Relaxed structures: In0.3125Ga0.6875As0.4375P0.5625/In0.5Al0.375Ga0.125P on GaAs(001)

Each layer is strained to the substrate's lattice, and an alloy is one quasirandom cell.

A superlattice of the two layers (Al7As11Ga18In23P37), relaxed in r2SCAN:
96
Lattice="7.9917 0 0 0 7.9917 0 0 0 34.0862" pbc="T T T"
In 7.982 7.983 0.641
Ga 7.954 3.988 0.685
Ga 4.005 7.977 0.73
Ga 4.037 3.997 0.763
P 1.967 4.022 1.941
P 2.072 7.961 2.04
P 6.032 3.916 2.097
As 5.927 0.086 2.212
In 1.982 2.028 3.469
In 1.951 5.959 3.538
Ga 6.016 2.084 3.589
In 6.053 5.921 3.633
As 4.052 2.12 5.006
As 7.944 2.001 5.091
As 3.967 5.894 5.112
P 0.04 5.993 5.177
In 3.962 0.037 6.528
Ga 0.047 4.032 6.485
Ga 3.943 3.98 6.536
Ga 0.037 7.955 6.497
P 1.988 3.992 7.855
As 5.996 4.006 7.854
P 1.889 7.988 7.959
As 6.101 7.978 7.971
Ga 1.935 2.032 9.191
Ga 1.984 5.951 9.237
Ga 6.05 2.034 9.268
Ga 5.998 5.953 9.313
As 3.971 1.998 10.564
P 0.019 2.109 10.553
P 0.006 5.881 10.573
P 3.983 5.98 10.592
In 0.027 0.012 11.943
Ga 3.958 7.95 11.926
Ga 0.001 3.982 11.957
Ga 3.992 4.022 11.951
P 1.997 4.002 13.231
P 5.991 3.929 13.273
P 2.108 7.98 13.342
As 5.879 0.08 13.4
In 2.049 2.033 14.793
Ga 5.948 2.092 14.761
In 6.004 5.919 14.829
In 1.997 5.954 14.81
As 7.881 2.008 16.213
P 0.009 5.99 16.316
As 4.113 2.121 16.357
As 3.995 5.888 16.426
In 7.967 4.015 17.843
In 7.946 7.976 17.83
In 4.041 0.017 17.872
Ga 4.031 3.997 17.895
P 2.099 3.974 19.212
P 1.985 0.027 19.306
P 5.901 4.089 19.319
P 6.007 7.9 19.438
In 2.03 2.032 20.801
In 5.966 2.035 20.795
In 2.037 5.966 20.754
Al 5.963 5.96 20.762
P 7.889 5.881 22.115
P 4.109 5.993 22.229
P 0 2.104 22.265
P 3.999 1.995 22.367
Al 4.023 4.031 23.577
Ga 7.955 4.037 23.576
In 7.953 7.947 23.586
Al 4.028 7.955 23.586
P 1.995 4.11 24.821
P 5.988 4.002 24.932
P 2.105 7.882 24.93
P 5.877 0 25.044
In 2.032 2.035 26.277
Al 5.966 2.033 26.284
Al 2.025 5.961 26.271
Al 5.967 5.965 26.276
P 0 5.993 27.502
P 7.885 1.993 27.623
P 3.998 5.885 27.601
P 4.11 2.104 27.726
Ga 4.032 4.039 29.063
In 7.954 4.035 29.085
In 4.028 7.949 29.073
In 7.954 7.947 29.093
P 2.115 4.012 30.406
P 5.872 4.119 30.53
P 2.003 7.979 30.548
P 5.982 7.869 30.657
In 2.058 2.049 31.966
In 5.941 2.035 31.962
In 2.048 5.944 32.016
Al 5.95 5.953 32.011
P 7.883 5.863 33.349
P 0.001 2.114 33.384
P 4.112 5.978 33.507
P 4.002 2.001 33.56
